Relaxed point defects in LaBiOS2 (P4/nmm)

Each is one defect in a periodic cell, named by the atoms that it adds and removes. Nearby atoms may have rearranged, and its site needn't be the most stable one. Unless it was free, the lattice is the bulk crystal's, which may come from another functional.

Hf in place of one La atom (Bi16HfLa15O16S32, charge +1), relaxed in r2SCAN+rVV10:
80
Lattice="8.062 8.062 0 -8.062 8.062 0 0 0 13.9766" pbc="T T T"
O -0.857 1.006 0.044
O 1.008 2.871 0.04
O -3 3.006 0.007
O -0.993 5.012 0.007
O 3.008 5.013 0.007
O -5.054 5.06 0.007
O 1.006 7.045 0.03
O -3.048 7.067 0.007
O 5.062 7.066 0.007
O -7.055 7.204 0.045
O -5.19 9.068 0.043
O -1.016 9.067 0.031
O 3.031 9.067 0.03
O -3.048 11.068 0.007
O 1.006 11.09 0.028
O -0.994 13.122 0.007
Hf 1.008 1.009 0.882
La -3.024 5.037 1.258
La 1.008 5.022 1.28
La 5.037 5.036 1.258
La -3.041 9.068 1.281
La 1.007 9.069 1.288
La 5.054 9.066 1.28
La 1.007 13.112 1.28
S -0.871 2.881 2.619
S -5.174 7.182 2.621
S -5.176 10.945 2.62
S -0.884 15.235 2.623
S -1.024 7.034 2.676
S 3.038 7.035 2.677
S -1.025 11.097 2.677
S 3.04 11.098 2.677
Bi -0.991 2.991 5.119
Bi 2.987 2.99 5.119
Bi -5.069 7.069 5.118
Bi 7.063 7.066 5.122
Bi -1.022 7.043 5.184
Bi 3.018 7.044 5.184
Bi -1.022 11.084 5.185
Bi 3.019 11.083 5.185
S -3.007 5.033 5.38
S 1.025 9.065 5.443
S -3.003 13.1 5.385
S 1.023 5.03 5.452
S -3.01 9.064 5.45
S 5.058 9.065 5.45
S 1.025 13.098 5.453
S -7.036 9.069 5.581
S -1.028 3.02 8.521
S 3.004 3.02 8.522
S -5.057 7.051 8.521
S -1.027 7.051 8.528
S 3.003 7.05 8.529
S 7.033 7.05 8.524
S -1.027 11.083 8.528
S 3.003 11.083 8.529
Bi -3.014 5.035 8.794
Bi 1.017 5.03 8.811
Bi -7.044 9.068 8.794
Bi -3.023 9.068 8.811
Bi 1.016 9.068 8.807
Bi 5.057 9.068 8.811
Bi -3.013 13.097 8.795
Bi 1.017 13.104 8.81
S -3.024 5.036 11.301
S 1.006 5.027 11.323
S 5.038 5.037 11.302
S -7.055 9.068 11.308
S -3.033 9.066 11.323
S 1.007 9.067 11.314
S 5.048 9.068 11.323
S 1.007 13.108 11.324
La -1.025 3.036 12.696
La -5.024 7.037 12.697
La 7.038 7.037 12.698
La -1 7.061 12.745
La 3.014 7.061 12.746
La -5.023 11.099 12.696
La -1.001 11.074 12.745
La 3.014 11.073 12.745

Hf in place of one La atom (Bi16HfLa15O16S32, charge +1), loosely relaxed in HSE06:
80
Lattice="8.062 8.062 0 -8.062 8.062 0 0 0 13.9766" pbc="T T T"
O -0.843 1.003 0.037
O 1.014 2.865 0.025
O -3 3.003 0
O 3.011 5.014 0.002
O -5.05 5.057 0.001
O 1.009 7.043 0.026
O -3.043 7.066 -0.001
O 5.062 7.068 0
O -7.048 7.205 0.025
O -5.183 9.066 0.016
O -1.012 9.067 0.024
O 3.035 9.066 0.029
O -3.044 11.067 0
O 1.008 11.09 0.027
O -0.988 13.12 0
Hf -7.033 9.066 0.85
La -3.019 5.033 1.24
La -3.019 13.099 1.24
La 1.008 5.018 1.264
La -3.035 9.066 1.26
La 1.01 9.066 1.267
La 5.06 9.066 1.269
La 1.009 13.114 1.264
S -0.931 2.931 2.618
S 2.865 2.877 2.605
S 7.135 7.143 2.619
S -5.188 7.187 2.606
S -1.033 7.042 2.658
S 3.027 7.03 2.663
S -1.034 11.092 2.658
S 3.027 11.101 2.663
Bi -1.066 3.002 5.104
Bi 2.913 2.989 5.095
Bi -5.144 7.08 5.096
Bi 6.992 7.066 5.102
Bi -1.094 7.038 5.152
Bi 2.949 7.042 5.159
Bi -1.095 11.094 5.152
Bi 2.948 11.087 5.158
S -2.871 5.031 5.371
S 1.164 5.033 5.42
S -2.874 9.069 5.414
S 1.162 9.067 5.413
S 5.195 9.066 5.415
S -2.865 13.108 5.365
S 1.162 13.104 5.421
S -6.902 9.066 5.555
S -1.17 3.019 8.574
S 2.863 3.025 8.574
S -5.2 7.046 8.574
S 2.854 7.047 8.572
S -1.175 7.052 8.562
S 6.89 7.051 8.572
S -1.175 11.08 8.563
S 2.856 11.085 8.573
Bi -2.948 5.036 8.834
Bi 1.087 5.031 8.846
Bi -6.978 9.065 8.829
Bi -2.954 9.066 8.845
Bi 1.084 9.065 8.848
Bi 5.124 9.064 8.85
Bi -2.947 13.101 8.832
Bi 1.085 13.105 8.848
S -3.009 5.033 11.318
S 1.023 5.029 11.333
S -7.038 9.067 11.315
S -3.014 9.067 11.331
S 1.022 9.066 11.328
S 5.063 9.066 11.338
S -3.01 13.099 11.317
S 1.022 13.104 11.334
La -1.022 3.036 12.705
La -5.014 7.028 12.696
La -5.014 11.105 12.696
La -1.022 15.096 12.705
La -0.993 7.063 12.753
La 3.013 7.064 12.757
La -0.993 11.07 12.754
La 3.013 11.068 12.757
O -0.988 5.013 13.975

Hf in place of one La atom (Bi16HfLa15O16S32, atomic moments summing to 0.6 μB), relaxed in HSE06:
80
Lattice="8.062 8.062 0 -8.062 8.062 0 0 0 13.9766" pbc="T T T"
O -0.84 1.004 0.049
O 1.016 2.865 0.032
O -2.998 3.004 0.004
O -0.988 5.012 0.005
O 3.012 5.013 0.008
O -5.05 5.057 0.007
O 1.008 7.044 0.03
O -3.045 7.065 0.003
O 5.064 7.067 0.004
O -7.046 7.205 0.032
O -5.179 9.066 0.022
O -1.012 9.067 0.03
O 3.035 9.067 0.036
O -3.045 11.068 0.003
O 1.008 11.089 0.03
O -0.988 13.122 0.005
Hf -7.027 9.066 0.857
La -3.02 5.033 1.241
La -3.02 13.1 1.242
La 1.008 5.018 1.267
La -3.038 9.066 1.263
La 1.01 9.066 1.275
La 5.062 9.066 1.271
La 1.009 13.115 1.267
S -0.943 2.935 2.625
S 2.85 2.871 2.611
S 7.121 7.137 2.625
S -5.21 7.199 2.611
S -1.044 7.041 2.665
S 3.021 7.028 2.671
S -1.044 11.092 2.665
S 3.022 11.104 2.672
Bi -1.084 3.005 5.118
Bi 2.899 2.993 5.11
Bi -5.162 7.077 5.11
Bi 6.978 7.065 5.119
Bi -1.112 7.044 5.17
Bi 2.932 7.047 5.177
Bi -1.112 11.088 5.171
Bi 2.933 11.085 5.178
S -2.858 5.026 5.379
S 1.171 5.034 5.427
S -2.867 9.066 5.427
S 1.18 9.066 5.424
S 5.208 9.066 5.422
S -2.858 13.106 5.378
S 1.171 13.098 5.427
S -6.893 9.066 5.552
S -1.178 3.02 8.549
S 2.853 3.026 8.549
S -5.209 7.044 8.55
S -1.188 7.053 8.543
S 6.884 7.05 8.55
S -1.188 11.08 8.542
S 2.847 7.05 8.553
S 2.848 11.082 8.553
Bi -2.93 5.034 8.808
Bi 1.102 5.029 8.821
Bi -6.959 9.067 8.802
Bi -2.94 9.067 8.816
Bi 1.1 9.067 8.821
Bi 5.145 9.067 8.824
Bi -2.93 13.098 8.808
Bi 1.102 13.102 8.821
S -3.002 5.034 11.315
S 1.028 5.027 11.333
S -7.032 9.066 11.315
S -3.009 9.066 11.328
S 1.028 9.066 11.327
S 5.074 9.066 11.337
S -3.002 13.1 11.315
S 1.028 13.106 11.333
La -1.019 3.033 12.708
La -5.014 7.028 12.696
La -5.014 11.105 12.696
La -1.019 15.099 12.709
La -0.993 7.061 12.757
La 3.016 7.063 12.761
La -0.993 11.071 12.757
La 3.016 11.07 12.76
